Relaxed structures: P-3m1 BaMg2Sb2(0001) on R-3m Cs2O(0001)

3 cells of BaMg2Sb2(0001) on 4 of Cs2O(0001), with [01-10] along [1-210]; the film is strained by +0.4% and +0.4% in the plane and −0.3% along its normal. The learned potential PET-MAD placed the film on the substrate, for up to three pairs of terminations. DFT then relaxed up to 6 Å on each side of the interface, with the rest of the substrate held and the rest of the film rigid, and the same atoms of each slab alone.

The interface (9 Ba, 24 Cs, 18 Mg, 12 O and 18 Sb atoms), relaxed in r2SCAN+rVV10:
81
Lattice="8.3093 0 0 -4.1547 7.1961 0 0 0 56" pbc="T T F"
Cs 0.005 0.002 7.461
Cs 4.16 0.002 7.461
Cs -2.072 3.6 7.461
Cs 2.083 3.6 7.461
O -0.001 2.414 9.012
O 4.153 2.414 9.012
O -2.079 6.012 9.012
O 2.076 6.012 9.012
Cs 2.085 1.201 10.478
Cs 6.239 1.201 10.478
Cs 0.007 4.799 10.478
Cs 4.162 4.799 10.478
Cs 0 2.399 13.793
Cs 4.155 2.399 13.793
Cs -2.077 5.997 13.793
Cs 2.077 5.997 13.793
O 2.077 1.199 15.31
O 6.232 1.199 15.31
O 0 4.797 15.31
O 4.155 4.797 15.31
Cs 0 0 16.827
Cs 4.155 0 16.827
Cs -2.077 3.598 16.827
Cs 2.077 3.598 16.827
Cs 2.107 1.185 20.137
Cs 6.225 1.19 20.122
Cs -0.016 4.752 20.138
Cs 4.126 4.805 20.139
O -0.01 0.028 21.602
O 2.069 3.574 21.591
O 6.189 3.569 21.609
O 0.033 7.158 21.609
Cs -2.088 5.981 23.127
Cs 0.008 2.329 23.161
Cs 4.187 2.421 23.17
Cs 2.014 6 23.165
Mg 3.452 1.068 26.695
Mg -0.702 3.484 26.692
Mg 3.468 5.871 26.693
Sb 6.228 1.078 27.182
Sb 2.074 3.477 27.184
Sb -2.08 5.875 27.249
Ba 0.684 1.084 29.512
Ba 4.84 3.469 29.514
Ba 0.698 5.874 29.514
Sb 3.459 1.077 31.683
Sb -0.696 3.475 31.683
Sb 3.459 5.874 31.683
Mg 6.228 1.077 32.558
Mg 2.074 3.475 32.558
Mg -2.081 5.874 32.558
Mg 3.459 1.077 34.571
Mg -0.696 3.475 34.571
Mg 3.459 5.874 34.571
Sb 6.228 1.077 35.446
Sb 2.074 3.475 35.446
Sb -2.081 5.874 35.446
Ba 0.689 1.077 37.628
Ba 4.843 3.475 37.628
Ba 0.689 5.874 37.628
Sb 3.459 1.077 39.81
Sb -0.696 3.475 39.81
Sb 3.459 5.874 39.81
Mg 6.228 1.077 40.685
Mg 2.074 3.475 40.685
Mg -2.081 5.874 40.685
Mg 3.459 1.077 42.698
Mg -0.696 3.475 42.698
Mg 3.459 5.874 42.698
Sb 6.228 1.077 43.573
Sb 2.074 3.475 43.573
Sb -2.081 5.874 43.573
Ba 0.69 1.08 45.747
Ba 4.844 3.478 45.747
Ba 0.69 5.877 45.747
Sb 3.455 1.076 48.043
Sb -0.7 3.474 48.043
Sb 3.455 5.873 48.043
Mg 6.223 1.076 48.567
Mg 2.068 3.475 48.567
Mg -2.087 5.874 48.567

The strained slab of P-3m1 BaMg2Sb2(0001) alone (9 Ba, 18 Mg and 18 Sb atoms), relaxed in r2SCAN+rVV10:
45
Lattice="8.3093 0 0 -4.1547 7.1961 0 0 0 35.84" pbc="T T F"
Mg 3.457 1.074 6.98
Mg -0.695 3.473 6.982
Mg 3.458 5.872 6.983
Sb 6.23 1.072 7.505
Sb 2.075 3.471 7.512
Sb -2.08 5.868 7.504
Ba 0.689 1.073 9.803
Ba 4.843 3.471 9.8
Ba 0.689 5.87 9.804
Sb 3.459 1.075 11.976
Sb -0.696 3.474 11.976
Sb 3.459 5.872 11.976
Mg 6.229 1.075 12.852
Mg 2.074 3.474 12.852
Mg -2.08 5.872 12.852
Mg 3.459 1.075 14.864
Mg -0.696 3.474 14.864
Mg 3.459 5.872 14.864
Sb 6.229 1.075 15.74
Sb 2.074 3.474 15.74
Sb -2.08 5.872 15.74
Ba 0.689 1.075 17.922
Ba 4.844 3.474 17.922
Ba 0.689 5.872 17.922
Sb 3.459 1.075 20.104
Sb -0.696 3.474 20.104
Sb 3.459 5.872 20.104
Mg 6.229 1.075 20.979
Mg 2.074 3.474 20.979
Mg -2.08 5.872 20.979
Mg 3.459 1.075 22.991
Mg -0.696 3.474 22.991
Mg 3.459 5.872 22.991
Sb 6.229 1.075 23.867
Sb 2.074 3.474 23.867
Sb -2.08 5.872 23.867
Ba 0.69 1.078 26.041
Ba 4.845 3.476 26.041
Ba 0.69 5.875 26.041
Sb 3.455 1.074 28.336
Sb -0.699 3.472 28.336
Sb 3.455 5.871 28.336
Mg 6.223 1.075 28.86
Mg 2.068 3.473 28.86
Mg -2.086 5.872 28.86
